Relaxed crystal structures

U4Ru7As6 (Im-3m), relaxed in PBE:
{"group": "Im-3m", "cell": {"a": 8.339}, "sites": [["U", "8c", 0.25, 0.25, 0.25], ["Ru", "2a", 0, 0, 0], ["Ru", "12d", 0.25, 0, 0.5], ["As", "12e", 0.3097, 0, 0]]}

U4Ru7Ge6 (Im-3m), relaxed in PBE:
{"group": "Im-3m", "cell": {"a": 8.318}, "sites": [["U", "8c", 0.25, 0.25, 0.25], ["Ru", "2a", 0, 0, 0], ["Ru", "12d", 0.25, 0, 0.5], ["Ge", "12e", 0.3088, 0, 0]]}

U4Os7Ge6 (Im-3m), relaxed in PBE:
{"group": "Im-3m", "cell": {"a": 8.338}, "sites": [["U", "8c", 0.25, 0.25, 0.25], ["Os", "2a", 0, 0, 0], ["Os", "12d", 0.25, 0, 0.5], ["Ge", "12e", 0.3079, 0, 0]]}

U4Ru7Sb6 (Im-3m), relaxed in PBE:
{"group": "Im-3m", "cell": {"a": 8.739}, "sites": [["U", "8c", 0.25, 0.25, 0.25], ["Ru", "2a", 0, 0, 0], ["Ru", "12d", 0.25, 0, 0.5], ["Sb", "12e", 0.311, 0, 0]]}

U4Rh7Sb6 (Im-3m), relaxed in PBE:
{"group": "Im-3m", "cell": {"a": 8.839}, "sites": [["U", "8c", 0.25, 0.25, 0.25], ["Rh", "2a", 0, 0, 0], ["Rh", "12d", 0.25, 0, 0.5], ["Sb", "12e", 0.3129, 0, 0]]}

U4Pd7Ga6 (Im-3m), relaxed in PBE:
{"group": "Im-3m", "cell": {"a": 8.63}, "sites": [["U", "8c", 0.25, 0.25, 0.25], ["Pd", "2a", 0, 0, 0], ["Pd", "12d", 0.25, 0, 0.5], ["Ga", "12e", 0.3174, 0, 0]]}

U5Ru6Ge6 (Im-3m), relaxed in PBE:
{"group": "Im-3m", "cell": {"a": 8.529}, "sites": [["U", "8c", 0.25, 0.25, 0.25], ["U", "2a", 0, 0, 0], ["Ru", "12d", 0.25, 0, 0.5], ["Ge", "12e", 0.3302, 0, 0]]}

U4Ga13 (Im-3m), relaxed in PBE:
{"group": "Im-3m", "cell": {"a": 8.672}, "sites": [["U", "8c", 0.25, 0.25, 0.25], ["Ga", "2a", 0, 0, 0], ["Ga", "12d", 0.25, 0, 0.5], ["Ga", "12e", 0.2987, 0, 0]]}

U4Zn7Ga6 (Im-3m), relaxed in PBE:
{"group": "Im-3m", "cell": {"a": 8.634}, "sites": [["U", "8c", 0.25, 0.25, 0.25], ["Zn", "2a", 0, 0, 0], ["Zn", "12d", 0.25, 0, 0.5], ["Ga", "12e", 0.3053, 0, 0]]}

U4Zn7Ge6 (Im-3m), relaxed in PBE:
{"group": "Im-3m", "cell": {"a": 8.585}, "sites": [["U", "8c", 0.25, 0.25, 0.25], ["Zn", "2a", 0, 0, 0], ["Zn", "12d", 0.25, 0, 0.5], ["Ge", "12e", 0.3014, 0, 0]]}

U4Ga7Al6 (Im-3m), relaxed in PBE:
{"group": "Im-3m", "cell": {"a": 8.659}, "sites": [["U", "8c", 0.25, 0.25, 0.25], ["Ga", "2a", 0, 0, 0], ["Al", "12d", 0.25, 0, 0.5], ["Ga", "12e", 0.3009, 0, 0]]}

U4Al13 (Im-3m), relaxed in PBE:
{"group": "Im-3m", "cell": {"a": 8.681}, "sites": [["U", "8c", 0.25, 0.25, 0.25], ["Al", "2a", 0, 0, 0], ["Al", "12d", 0.25, 0, 0.5], ["Al", "12e", 0.3018, 0, 0]]}
